Relaxed point defects in Mg4CdTe5 (P3m1)

Each is one defect in a periodic cell, named by the atoms that it adds and removes. Nearby atoms may have rearranged, and its site needn't be the most stable one. Unless it was free, the lattice is the bulk crystal's, which may come from another functional.

Mg in place of one Te atom (Cd8Mg33Te39, charge -2), loosely relaxed in r2SCAN+rVV10:
80
Lattice="9.1393 0 0 4.5697 7.9149 0 0 0 37.2344" pbc="T T T"
Te 4.699 2.642 0.947
Te 9.254 2.62 0.93
Te 6.97 6.576 0.924
Te 11.549 6.583 0.927
Mg 4.63 2.609 3.704
Mg 9.188 2.599 3.689
Mg 6.903 6.553 3.684
Mg 11.48 6.561 3.685
Te 2.332 3.92 4.621
Te 6.911 3.921 4.649
Te 4.62 7.877 4.631
Te 9.187 7.876 4.619
Mg 0.053 0.014 7.414
Mg 4.621 0.013 7.402
Mg 2.338 3.969 7.404
Mg 6.91 3.973 7.435
Te 4.619 2.65 8.316
Te 9.199 2.651 8.323
Te 6.907 6.618 8.322
Te 11.475 6.61 8.309
Mg 4.555 2.626 11.128
Mg 9.15 2.628 11.131
Mg 6.852 6.606 11.132
Mg 11.421 6.588 11.116
Te 6.849 3.952 11.94
Te 11.42 3.957 12.01
Te 9.142 7.903 12.003
Te 13.694 7.905 12.003
Mg 4.604 0.002 14.845
Mg 9.1 0.008 14.846
Mg 6.858 3.982 14.767
Mg 11.422 4.014 14.855
Te 4.586 2.667 15.6
Te 9.128 2.669 15.616
Te 6.853 6.615 15.598
Te 11.422 6.618 15.766
Cd 4.581 2.627 18.478
Cd 9.001 2.598 18.512
Cd 6.762 6.545 18.483
Cd 11.293 6.521 18.776
Te 2.231 3.817 19.409
Te 13.649 7.891 19.433
Te 4.429 0.026 19.454
Te 6.798 3.967 19.543
Mg 9.14 0.017 22.324
Mg 2.224 3.804 22.29
Mg 4.33 0.013 22.363
Mg 6.818 4.06 22.469
Te 11.286 6.544 22.593
Te 4.549 2.637 23.226
Te 9.074 2.635 23.197
Te 6.736 6.646 23.372
Cd 12.425 6.539 25.189
Cd 4.504 2.529 26.252
Cd 9.049 2.502 26.277
Te 11.367 4.057 26.895
Te 6.673 4.29 26.938
Te 9.434 7.734 26.975
Mg 7.537 0.566 27.23
Cd 5.054 6.593 27.302
Mg 2.415 4.045 29.639
Mg 6.97 4.016 29.642
Mg 4.75 0.016 29.715
Mg 4.785 7.91 29.719
Te 4.688 2.683 30.688
Te 9.285 2.686 30.673
Te 7.084 6.611 30.792
Te 11.57 6.624 30.814
Mg 4.661 2.604 33.419
Mg 9.25 2.593 33.395
Mg 6.985 6.549 33.494
Mg 11.491 6.536 33.514
Te 6.959 3.89 34.432
Te 4.668 7.869 34.434
Te 2.379 3.888 34.473
Te 9.233 7.908 34.499
Mg 4.687 0 37.228
Mg 2.402 3.933 37.207
Mg 6.978 3.936 37.169
Mg 4.691 7.901 37.169

Mg in place of one Te atom (Cd8Mg33Te39, charge +1, atomic moments summing to 0.5 μB), loosely relaxed in r2SCAN+rVV10:
80
Lattice="9.1393 0 0 4.5697 7.9149 0 0 0 37.2344" pbc="T T T"
Mg 6.859 3.976 0.033
Mg 4.589 0.022 0.066
Mg 2.308 3.972 0.063
Te 9.15 2.639 0.855
Te 4.593 2.66 0.929
Te 6.849 6.628 0.859
Te 11.475 6.631 0.87
Mg 4.562 2.634 3.73
Mg 9.125 2.622 3.674
Mg 6.831 6.593 3.677
Mg 11.432 6.6 3.688
Te 6.853 3.956 4.576
Te 11.398 3.956 4.562
Te 9.125 7.891 4.561
Te 13.701 7.912 4.59
Mg 0.023 0.027 7.386
Mg 4.585 0.013 7.362
Mg 6.881 3.985 7.375
Mg 11.432 3.983 7.362
Te 4.589 2.663 8.23
Te 9.161 2.665 8.28
Te 6.876 6.623 8.278
Te 11.447 6.622 8.257
Mg 4.559 2.629 11.011
Mg 11.421 6.588 11.043
Mg 9.129 2.62 11.067
Mg 6.841 6.59 11.066
Te 2.282 3.944 11.936
Te 6.831 3.938 11.943
Te 9.134 7.913 11.935
Te 13.693 7.899 11.99
Mg 4.611 0.038 14.712
Mg 2.338 3.981 14.713
Mg 6.865 3.973 14.72
Mg 0.03 0.027 14.778
Te 9.178 2.697 15.602
Te 6.913 6.613 15.604
Te 11.441 6.611 15.639
Te 4.601 2.658 15.691
Cd 9.118 2.705 18.405
Cd 6.911 6.516 18.406
Cd 11.302 6.503 18.443
Cd 4.547 2.6 18.509
Te 13.69 7.894 19.153
Te 6.855 3.946 19.531
Te 2.277 3.931 19.579
Te 9.125 7.893 19.581
Mg 0.208 0.122 21.805
Mg 6.913 3.994 22.326
Mg 4.547 0.043 22.367
Mg 2.31 3.913 22.368
Te 4.634 2.677 23.23
Te 9.166 2.533 23.256
Te 6.778 6.676 23.252
Te 11.532 6.657 23.253
Mg 13.647 7.91 24.855
Cd 4.769 2.729 26.046
Cd 10.88 6.269 26.034
Cd 6.324 6.822 26.628
Cd 9.129 2.058 26.696
Te 7.036 4.051 27
Te 4.432 0.085 27.051
Te 2.332 3.795 27.071
Mg 6.804 3.94 29.74
Mg 4.606 0.046 29.842
Mg 2.365 3.969 29.854
Te 9.15 2.752 30.714
Te 6.928 6.567 30.717
Te 11.427 6.601 30.745
Te 4.598 2.641 30.79
Mg 0.047 0.05 31.167
Mg 9.13 2.77 33.527
Mg 6.951 6.527 33.528
Mg 11.332 6.536 33.546
Mg 4.555 2.616 33.575
Te 9.141 0.009 34.218
Te 2.292 3.938 34.494
Te 6.818 3.938 34.467
Te 9.129 7.91 34.498
Mg 0.019 0.024 37.164

Mg in place of one Te atom (Cd8Mg33Te39, charge -1, atomic moments summing to 0.3 μB), relaxed in r2SCAN+rVV10:
80
Lattice="9.1393 0 0 4.5697 7.9149 0 0 0 37.2344" pbc="T T T"
Te 9.245 2.639 0.887
Te 4.677 2.654 0.9
Te 6.961 6.599 0.884
Te 11.538 6.598 0.887
Mg 4.615 2.622 3.682
Mg 9.183 2.617 3.668
Mg 6.896 6.574 3.667
Mg 11.471 6.577 3.669
Te 2.322 3.937 4.599
Te 6.898 3.936 4.604
Te 4.61 7.894 4.601
Te 9.178 7.892 4.596
Mg 0.052 0.013 7.395
Mg 4.621 0.009 7.391
Mg 2.335 3.968 7.392
Mg 6.907 3.971 7.398
Te 4.621 2.651 8.302
Te 9.193 2.653 8.309
Te 6.906 6.612 8.309
Te 11.477 6.609 8.304
Mg 4.559 2.62 11.106
Mg 9.138 2.625 11.112
Mg 6.847 6.582 11.113
Mg 11.421 6.578 11.109
Te 2.276 3.94 12.015
Te 6.842 3.937 11.992
Te 9.132 7.895 12.001
Te 13.697 7.9 12.007
Mg 4.577 0.002 14.816
Mg 9.128 0.016 14.825
Mg 6.852 3.96 14.806
Mg 11.427 3.965 14.838
Te 4.58 2.64 15.688
Te 9.134 2.655 15.696
Te 6.853 6.606 15.657
Te 11.426 6.606 15.706
Cd 6.795 6.567 18.51
Cd 4.547 2.597 18.551
Cd 9.051 2.611 18.568
Cd 11.367 6.564 18.584
Te 11.392 3.909 19.474
Te 9.08 7.889 19.527
Te 13.678 7.898 19.518
Te 6.805 3.974 19.558
Mg 2.298 3.888 22.297
Mg 0.058 0.015 22.36
Mg 6.834 4.132 22.416
Mg 8.957 7.854 22.376
Te 11.386 6.581 22.942
Te 9.114 2.694 23.131
Te 4.606 2.609 23.16
Te 6.771 6.667 23.498
Cd 11.638 6.258 25.706
Cd 8.952 2.497 26.014
Cd 4.683 2.572 26.028
Te 2.266 3.724 26.946
Te 6.688 4.349 26.948
Te 9.43 7.79 26.98
Cd 4.97 6.617 27.132
Mg 7.526 0.759 27.392
Mg 6.966 3.99 29.648
Mg 2.439 3.974 29.7
Mg 4.845 7.898 29.737
Mg 9.35 7.895 29.758
Te 9.277 2.667 30.645
Te 4.723 2.636 30.68
Te 7.102 6.584 30.747
Te 11.639 6.593 30.726
Mg 4.673 2.616 33.443
Mg 9.236 2.626 33.411
Mg 6.98 6.58 33.494
Mg 11.524 6.562 33.482
Te 2.38 3.917 34.409
Te 6.953 3.928 34.403
Te 4.672 7.902 34.391
Te 9.253 7.905 34.437
Mg 0.108 0.004 37.163
Mg 4.68 0.011 37.206
Mg 2.388 3.955 37.181
Mg 6.962 3.956 37.174

Cd in place of one Te atom (Cd9Mg32Te39, charge +2), relaxed in r2SCAN+rVV10:
80
Lattice="9.1393 0 0 4.5697 7.9149 0 0 0 37.2344" pbc="T T T"
Mg 0.017 0.014 0.049
Mg 4.587 0.023 0.122
Mg 2.309 3.971 0.117
Mg 6.853 3.963 0.101
Te 9.153 2.641 0.867
Te 4.586 2.655 0.94
Te 6.858 6.615 0.874
Te 11.461 6.624 0.891
Mg 9.125 2.619 3.704
Mg 6.833 6.587 3.71
Mg 11.428 6.594 3.722
Mg 4.557 2.627 3.757
Te 6.848 3.947 4.565
Te 11.397 3.95 4.558
Te 9.123 7.888 4.559
Te 13.699 7.906 4.58
Mg 0.016 0.016 7.381
Mg 4.583 0.008 7.36
Mg 2.293 3.973 7.361
Mg 6.871 3.973 7.367
Te 4.584 2.653 8.234
Te 11.441 6.61 8.246
Te 9.156 2.657 8.254
Te 6.873 6.611 8.252
Mg 4.545 2.618 11.007
Mg 9.116 2.62 11.026
Mg 6.833 6.576 11.024
Mg 11.399 6.576 11.018
Te 6.824 3.934 11.927
Te 11.4 3.936 11.928
Te 9.114 7.896 11.928
Te 13.681 7.891 11.93
Mg 0.012 0.011 14.687
Mg 4.585 0.016 14.685
Mg 2.303 3.971 14.684
Mg 6.865 3.969 14.683
Te 4.587 2.654 15.619
Te 9.157 2.654 15.604
Te 6.872 6.61 15.607
Te 11.438 6.609 15.615
Cd 4.512 2.592 18.391
Cd 9.078 2.603 18.372
Cd 6.807 6.538 18.375
Cd 11.347 6.537 18.385
Te 13.667 7.881 19.414
Te 6.82 3.928 19.462
Te 11.379 3.922 19.459
Te 9.094 7.884 19.459
Mg 13.661 7.877 22.11
Mg 4.551 0.016 22.179
Mg 2.285 3.929 22.179
Mg 6.828 3.939 22.184
Te 4.563 2.638 23.145
Te 9.125 2.593 23.191
Te 6.82 6.598 23.187
Te 11.392 6.574 23.188
Cd 13.689 7.895 25.683
Cd 4.638 2.69 25.898
Cd 9.187 2.986 25.949
Cd 11.145 6.44 25.994
Cd 7.178 6.477 25.952
Te 4.592 0.121 27.129
Te 2.384 3.925 27.135
Te 6.866 3.973 27.137
Mg 4.597 0.039 30.002
Mg 2.33 3.97 30.003
Mg 6.855 3.965 29.982
Te 4.597 2.658 30.814
Te 9.164 2.712 30.781
Te 6.919 6.595 30.777
Te 11.441 6.612 30.762
Mg 0.041 0.033 31.342
Mg 4.556 2.624 33.645
Mg 9.136 2.764 33.636
Mg 6.959 6.527 33.631
Mg 11.33 6.54 33.614
Te 4.571 7.914 34.276
Te 4.568 0.009 34.525
Te 2.299 3.947 34.52
Te 6.818 3.933 34.505

Cd in place of one Te atom (Cd9Mg32Te39, charge -2), relaxed in r2SCAN+rVV10:
80
Lattice="9.1393 0 0 4.5697 7.9149 0 0 0 37.2344" pbc="T T T"
Te 9.246 2.595 0.917
Te 6.964 6.549 0.914
Te 11.544 6.562 0.922
Te 4.708 2.604 0.956
Mg 4.624 2.599 3.71
Mg 9.174 2.596 3.677
Mg 6.894 6.549 3.673
Mg 11.47 6.557 3.681
Te 2.32 3.914 4.622
Te 4.611 7.872 4.629
Te 9.175 7.866 4.628
Te 6.901 3.921 4.653
Mg 0.054 0.013 7.41
Mg 4.618 0.01 7.41
Mg 2.335 3.966 7.404
Mg 6.908 3.975 7.436
Te 4.619 2.651 8.322
Te 9.197 2.651 8.326
Te 6.906 6.619 8.335
Te 11.476 6.609 8.312
Mg 4.552 2.632 11.131
Mg 9.141 2.638 11.13
Mg 6.849 6.608 11.143
Mg 11.419 6.595 11.114
Te 9.12 0.001 12.006
Te 6.843 3.955 11.965
Te 11.412 3.964 12.013
Te 9.14 7.909 12.01
Mg 4.6 0.032 14.848
Mg 9.111 0.055 14.841
Mg 6.859 4.006 14.79
Mg 11.423 4.034 14.852
Te 4.583 2.692 15.618
Te 6.85 6.649 15.609
Te 9.135 2.702 15.661
Te 11.434 6.65 15.756
Cd 4.577 2.684 18.499
Cd 6.767 6.626 18.49
Cd 9.047 2.641 18.563
Cd 11.344 6.591 18.721
Te 4.464 0.071 19.446
Te 2.259 3.902 19.446
Te 9.107 0.033 19.518
Te 6.816 4.035 19.531
Mg 4.308 0.033 22.328
Mg 2.27 3.877 22.326
Mg 9.122 0.021 22.435
Mg 6.79 4.141 22.437
Te 11.271 6.602 22.669
Te 9.069 2.709 23.117
Te 4.57 2.648 23.21
Te 6.752 6.688 23.449
Cd 11.961 6.703 25.413
Cd 8.961 2.688 26.047
Cd 4.573 2.547 26.205
Te 11.373 4.019 26.854
Te 6.653 4.36 26.951
Te 9.476 7.755 26.95
Cd 5.002 6.622 27.102
Cd 7.721 0.797 27.463
Mg 7.042 3.812 29.602
Mg 2.433 3.929 29.616
Mg 4.717 7.802 29.717
Mg 9.372 7.807 29.702
Te 4.716 2.562 30.647
Te 9.349 2.578 30.713
Te 7.074 6.489 30.691
Te 11.579 6.472 30.836
Mg 4.682 2.539 33.385
Mg 9.267 2.543 33.43
Mg 6.988 6.496 33.398
Mg 11.49 6.448 33.536
Te 6.962 3.851 34.408
Te 4.676 7.798 34.412
Te 2.41 3.806 34.495
Te 9.229 7.843 34.472
Mg 6.97 3.912 37.149
Mg 4.69 7.871 37.148
Mg 2.413 3.902 37.224
Mg 9.248 7.885 37.204

Cd in place of one Te atom (Cd9Mg32Te39, charge -1, atomic moments summing to 0.3 μB), relaxed in r2SCAN+rVV10:
80
Lattice="9.1393 0 0 4.5697 7.9149 0 0 0 37.2344" pbc="T T T"
Te 4.69 2.605 0.905
Te 9.241 2.601 0.893
Te 6.963 6.562 0.896
Te 11.539 6.56 0.888
Mg 4.622 2.601 3.682
Mg 9.184 2.6 3.671
Mg 6.901 6.557 3.674
Mg 11.476 6.56 3.667
Te 2.327 3.92 4.599
Te 6.901 3.92 4.615
Te 4.615 7.877 4.608
Te 9.185 7.873 4.603
Mg 0.051 0.012 7.398
Mg 4.623 0.01 7.394
Mg 2.336 3.968 7.39
Mg 6.907 3.971 7.406
Te 4.62 2.652 8.308
Te 9.194 2.652 8.312
Te 6.907 6.614 8.313
Te 11.477 6.608 8.31
Mg 4.561 2.633 11.111
Mg 9.14 2.636 11.114
Mg 6.85 6.597 11.116
Mg 11.422 6.59 11.111
Te 6.846 3.952 11.993
Te 11.417 3.953 12.017
Te 9.135 7.908 12.006
Te 13.697 7.912 12.007
Mg 4.581 0.041 14.823
Mg 9.129 0.051 14.826
Mg 6.854 4 14.805
Mg 11.427 4.005 14.837
Te 4.58 2.681 15.684
Te 9.136 2.692 15.691
Te 6.855 6.644 15.658
Te 11.429 6.643 15.713
Cd 6.793 6.609 18.512
Cd 4.545 2.637 18.551
Cd 9.047 2.642 18.562
Cd 11.361 6.595 18.595
Te 4.505 0.014 19.525
Te 9.103 0.019 19.524
Te 11.385 3.939 19.478
Te 6.804 4.013 19.552
Mg 2.281 3.922 22.306
Mg 0.044 0.037 22.37
Mg 6.81 4.178 22.413
Mg 8.954 7.892 22.376
Te 11.373 6.61 22.949
Te 9.085 2.725 23.14
Te 4.592 2.645 23.154
Te 6.767 6.709 23.504
Cd 11.593 6.307 25.73
Cd 4.702 2.571 26.028
Cd 8.947 2.709 26
Te 6.69 4.373 26.938
Te 2.287 3.752 26.96
Cd 5.014 6.632 26.973
Te 9.433 7.804 26.971
Cd 7.692 0.804 27.398
Mg 6.984 3.896 29.631
Mg 2.435 3.919 29.732
Mg 9.359 7.847 29.745
Mg 4.735 7.883 29.708
Te 4.726 2.582 30.681
Te 9.285 2.63 30.69
Te 7.044 6.556 30.666
Te 11.612 6.522 30.763
Mg 4.685 2.552 33.442
Mg 9.238 2.568 33.446
Mg 6.973 6.529 33.416
Mg 11.526 6.486 33.511
Te 2.395 3.841 34.439
Te 6.951 3.892 34.4
Te 4.678 7.834 34.4
Te 9.242 7.836 34.429
Mg 2.396 3.909 37.202
Mg 6.963 3.926 37.167
Mg 4.684 7.878 37.165
Mg 9.247 7.88 37.193

One Cd vacancy (Cd17Mg72Te90, charge -2), relaxed in r2SCAN+rVV10:
179
Lattice="13.709 0 0 6.8545 11.8723 0 0 0 37.2344" pbc="T T T"
Te 4.57 2.638 0.893
Te 9.139 2.638 0.89
Te 13.709 2.644 0.899
Te 6.854 6.595 0.89
Te 11.426 6.597 0.891
Te 15.996 6.6 0.892
Te 9.142 10.554 0.899
Te 13.713 10.552 0.887
Te 18.281 10.554 0.899
Mg 4.567 2.634 3.698
Mg 9.138 2.633 3.694
Mg 13.704 2.642 3.702
Mg 6.848 6.592 3.693
Mg 11.421 6.593 3.696
Mg 15.991 6.592 3.698
Mg 18.274 10.549 3.701
Mg 9.136 10.553 3.703
Mg 13.706 10.55 3.689
Te 13.703 0 4.593
Te 2.284 3.954 4.6
Te 6.854 3.954 4.592
Te 11.417 3.957 4.603
Te 4.566 7.911 4.6
Te 9.133 7.912 4.593
Te 13.705 7.913 4.595
Te 11.423 11.867 4.599
Te 15.988 11.868 4.601
Mg 13.71 0.011 7.412
Mg 2.288 3.957 7.42
Mg 6.864 3.956 7.408
Mg 11.428 3.958 7.422
Mg 4.574 7.917 7.417
Mg 9.14 7.92 7.408
Mg 13.71 7.919 7.412
Mg 11.427 11.869 7.417
Mg 15.993 11.87 7.418
Te 4.581 2.638 8.296
Te 9.144 2.637 8.306
Te 13.713 2.643 8.307
Te 6.86 6.595 8.3
Te 11.424 6.602 8.304
Te 15.995 6.6 8.3
Te 9.137 10.558 8.302
Te 13.708 10.553 8.317
Te 18.285 10.556 8.297
Mg 4.572 2.63 11.125
Mg 9.142 2.633 11.136
Mg 13.708 2.638 11.149
Mg 6.853 6.595 11.125
Mg 11.417 6.588 11.132
Mg 15.986 6.592 11.129
Mg 13.697 10.54 11.149
Mg 9.135 10.553 11.132
Mg 18.283 10.553 11.126
Te 2.293 3.955 11.992
Te 6.853 3.957 12.004
Te 11.419 3.954 12.004
Te 9.133 7.913 12.009
Te 13.703 7.901 12.025
Te 18.274 7.912 12
Te 6.851 11.868 11.999
Te 11.416 11.869 12.026
Te 15.991 11.86 12.006
Mg 9.165 0.01 14.845
Mg 13.711 0.128 14.843
Mg 6.855 3.95 14.839
Mg 15.903 3.903 14.836
Mg 9.137 7.932 14.847
Mg 18.266 7.917 14.836
Mg 4.545 0.017 14.873
Mg 11.528 3.896 14.857
Mg 13.71 7.886 14.869
Te 4.56 2.665 15.694
Te 9.155 2.653 15.686
Te 6.851 6.597 15.693
Te 11.407 6.575 15.685
Te 16.004 6.572 15.698
Te 9.109 10.566 15.692
Te 13.712 10.553 15.665
Te 18.308 10.558 15.673
Te 13.721 2.647 15.85
Cd 13.664 10.524 18.512
Cd 4.449 2.729 18.575
Cd 9.254 2.676 18.559
Cd 11.374 6.404 18.56
Cd 15.977 6.421 18.575
Cd 6.828 6.594 18.557
Cd 8.935 10.635 18.573
Cd 18.384 10.623 18.554
Te 4.517 0.004 19.436
Te 13.651 0.327 19.382
Te 11.657 3.77 19.379
Te 15.755 3.799 19.403
Te 9.143 7.937 19.447
Te 13.677 7.871 19.447
Te 6.86 3.929 19.466
Te 18.233 7.93 19.457
Te 15.97 11.851 19.453
Mg 13.705 0.025 22.103
Mg 2.289 3.96 22.117
Mg 11.432 3.953 22.099
Mg 4.555 0.009 22.197
Mg 6.859 3.957 22.233
Mg 9.135 7.93 22.211
Mg 13.701 7.908 22.216
Mg 18.278 7.927 22.224
Mg 15.993 11.868 22.221
Te 4.563 2.648 23.134
Te 9.156 2.642 23.13
Te 13.713 2.652 23.141
Te 6.854 6.601 23.145
Te 11.412 6.582 23.125
Te 15.996 6.589 23.128
Te 9.118 10.571 23.127
Te 13.695 10.554 23.136
Te 18.293 10.568 23.136
Cd 4.546 2.627 25.936
Cd 9.133 2.621 25.931
Cd 13.696 2.629 25.917
Cd 11.391 6.568 25.927
Cd 15.965 6.569 25.931
Cd 9.105 10.546 25.932
Cd 13.675 10.532 25.944
Cd 18.264 10.544 25.936
Cd 6.826 6.579 25.956
Te 6.847 3.937 26.979
Te 11.415 3.943 26.99
Te 15.981 3.946 26.995
Te 9.121 7.911 26.979
Te 13.683 7.895 26.976
Te 18.25 7.906 26.98
Te 11.398 11.862 26.982
Te 15.971 11.855 26.977
Te 20.546 11.871 26.99
Mg 15.994 11.871 29.749
Mg 4.562 -0.001 29.755
Mg 6.854 3.954 29.754
Mg 11.425 3.957 29.759
Mg 15.991 3.957 29.768
Mg 9.137 7.916 29.752
Mg 13.704 7.913 29.75
Mg 18.273 7.916 29.753
Mg 20.56 11.87 29.758
Te 4.57 2.637 30.703
Te 9.139 2.636 30.698
Te 13.707 2.63 30.707
Te 6.851 6.594 30.692
Te 11.42 6.596 30.704
Te 15.989 6.598 30.703
Te 9.133 10.553 30.705
Te 13.707 10.554 30.693
Te 18.278 10.554 30.701
Mg 4.564 2.632 33.486
Mg 9.133 2.63 33.481
Mg 13.703 2.632 33.489
Mg 6.845 6.592 33.474
Mg 11.415 6.591 33.486
Mg 15.986 6.592 33.485
Mg 9.13 10.547 33.487
Mg 13.699 10.549 33.476
Mg 18.272 10.549 33.486
Te 6.85 3.955 34.414
Te 11.416 3.951 34.419
Te 15.988 3.954 34.423
Te 9.127 7.909 34.421
Te 13.701 7.912 34.416
Te 18.271 7.91 34.419
Te 11.415 11.866 34.421
Te 15.985 11.864 34.417
Te 20.556 11.867 34.428
Mg 0.003 0.003 37.222
Mg 4.57 -0.001 37.214
Mg 9.143 -0.001 37.21
Mg 2.286 3.96 37.215
Mg 6.853 3.957 37.205
Mg 11.424 3.958 37.211
Mg 4.571 7.917 37.21
Mg 9.139 7.916 37.213
Mg 13.71 7.914 37.207
